Relaxed surfaces of BaZn2As2 (I4/mmm)

Miller indices refer to the conventional cell with roughly a = 4.1 Å, c = 13.5 Å. A slab's termination, or an adsorbate's site, needn't be the most stable one. Unless it was free, the lattice is the bulk crystal's, which may come from another functional.

A (001) slab (8 As, 4 Ba and 8 Zn atoms), relaxed in r2SCAN+rVV10:
20
Lattice="5.7846 0 0 0 5.7846 0 0 0 29.3356" pbc="T T F"
Ba 0 0 8.515
As 2.892 0 9.768
As 0 2.892 9.768
Zn 1.494 1.494 11.283
Zn 4.291 1.494 11.283
Zn 1.494 4.291 11.283
Zn 4.291 4.291 11.283
As 0 0 12.738
As 2.892 2.892 12.869
Ba 2.892 0 14.668
Ba 0 2.892 14.668
As 0 0 16.467
As 2.892 2.892 16.597
Zn 1.399 1.399 18.053
Zn 4.386 1.399 18.053
Zn 1.399 4.386 18.053
Zn 4.386 4.386 18.053
As 2.892 0 19.568
As 0 2.892 19.568
Ba 2.892 2.892 20.821

A (001) slab (4 As, 2 Ba and 4 Zn atoms), relaxed in r2SCAN+rVV10 with the first 5 atoms held:
10
Lattice="4.0904 0 0 0 4.0904 0 0 0 27.475" pbc="T T F"
Zn 2.045 0 11.284
Zn 0 2.045 11.284
As 0 0 12.807
Ba 2.045 2.045 14.668
As 0 0 16.528
Ba 0 0 8.341
As 2.045 2.045 9.703
Zn 2.045 0 18.129
Zn 0 2.045 18.129
As 2.045 2.045 19.594

A (103) slab (10 As, 5 Ba and 10 Zn atoms), relaxed in r2SCAN+rVV10:
25
Lattice="4.0904 0 0 -2.0452 9.135 0 0 0 29.4369" pbc="T T F"
Zn 2.045 2.475 8.164
As 0 9.103 8.32
As 0 3.659 8.709
Ba 2.045 6.522 8.822
Zn 0 1.062 9.352
Zn 0 8.912 10.879
As 0 6.391 11.446
Ba 2.045 3.613 11.655
As 0 0.885 11.942
Zn 2.045 7.548 12.471
Zn 0 6.15 13.982
As 0 3.644 14.438
Ba 2.045 0.893 14.718
As 2.045 7.277 14.999
Zn 2.045 4.771 15.455
Zn 0 3.373 16.966
As 0 0.901 17.495
Ba 0 7.308 17.782
As 2.045 4.53 17.99
Zn 2.045 2.009 18.558
Zn 0 0.724 20.085
Ba 0 4.399 20.615
As 2.045 7.262 20.728
As 2.045 1.818 21.117
Zn 0 8.447 21.273

A (105) slab (24 As, 12 Ba and 24 Zn atoms), relaxed in r2SCAN+rVV10:
60
Lattice="8.1807 0 0 -2.0452 12.2626 0 0 0 29.3449" pbc="T T F"
Ba -0.002 0.615 8.192
As 2.074 2.932 8.308
As 6.109 2.938 8.311
Zn 2.045 5.35 8.775
Zn 6.137 5.357 8.783
Zn 0.002 3.736 9.546
Zn 4.09 3.632 9.576
As 0.005 6.392 9.582
As 4.087 6.37 9.568
Ba 2.05 8.935 10.349
Ba 6.13 8.862 10.429
As -0.017 11.575 10.455
As 4.106 11.576 10.458
Zn 2.079 1.947 10.647
Zn 6.101 1.949 10.649
Zn 4.089 0.181 11.668
Zn 0 0.149 11.787
As 0 2.684 11.979
As 4.089 2.702 12.008
Ba 2.045 5.427 12.407
Ba 6.134 5.397 12.43
As 0.004 8.159 12.865
As 4.085 8.153 12.867
Zn -0.017 10.749 12.9
Zn 4.106 10.747 12.903
Zn 2.047 9.046 14.114
Zn 6.133 9.03 14.118
As 2.045 11.567 14.132
As 6.134 11.556 14.212
Ba 2.038 2.039 14.667
Ba 6.143 2.02 14.678
As 0.001 4.767 15.133
As 4.091 4.755 15.213
Zn 0.002 7.292 15.227
Zn 4.089 7.277 15.231
Zn 2.03 5.575 16.442
Zn 6.152 5.573 16.445
As 2.05 8.169 16.478
As 6.132 8.163 16.48
Ba 0.001 10.926 16.915
Ba 4.091 10.895 16.938
As 4.092 1.358 17.337
As 0 1.376 17.366
Zn 0 3.91 17.558
Zn 4.092 3.879 17.677
Zn 2.08 2.11 18.696
Zn 6.102 2.113 18.698
As 2.03 4.746 18.887
As 6.152 4.747 18.89
Ba 0.006 7.46 18.916
Ba 4.086 7.387 18.996
Zn -0.002 0.323 19.799
Zn 4.091 0.428 19.769
As 6.131 9.93 19.763
As 2.049 9.952 19.777
Zn -0.002 10.965 20.561
Zn 4.091 10.972 20.57
As 2.072 1.122 21.033
As 6.106 1.127 21.037
Ba 0.002 3.444 21.153

A (102) slab (12 As, 6 Ba and 12 Zn atoms), relaxed in r2SCAN+rVV10:
30
Lattice="4.0904 0 0 0 15.8157 0 0 0 26.1275" pbc="T T F"
As 0 7.172 7.858
Zn 2.045 8.151 8.651
Ba 2.045 4.697 8.836
Zn 2.045 0.794 8.992
As 0 2.037 9.344
As 2.045 14.188 9.568
Zn 0 7.588 10.366
Zn 0 15.443 10.397
Ba 0 11.795 10.534
As 2.045 9.02 11.047
As 0 5.252 11.49
Zn 2.045 6.649 12.133
Zn 2.045 14.464 12.12
Ba 2.045 2.633 12.305
As 0 15.764 12.963
As 2.045 12.138 13.165
Ba 0 9.454 13.822
Zn 0 5.438 13.994
Zn 0 13.439 14.008
As 2.045 6.835 14.638
As 0 3.067 15.08
Ba 2.045 0.292 15.594
Zn 2.045 12.459 15.731
Zn 2.045 4.499 15.762
As 0 13.715 16.559
As 2.045 10.05 16.783
Zn 0 11.293 17.135
Ba 0 7.39 17.292
Zn 0 3.936 17.477
As 2.045 4.915 18.269
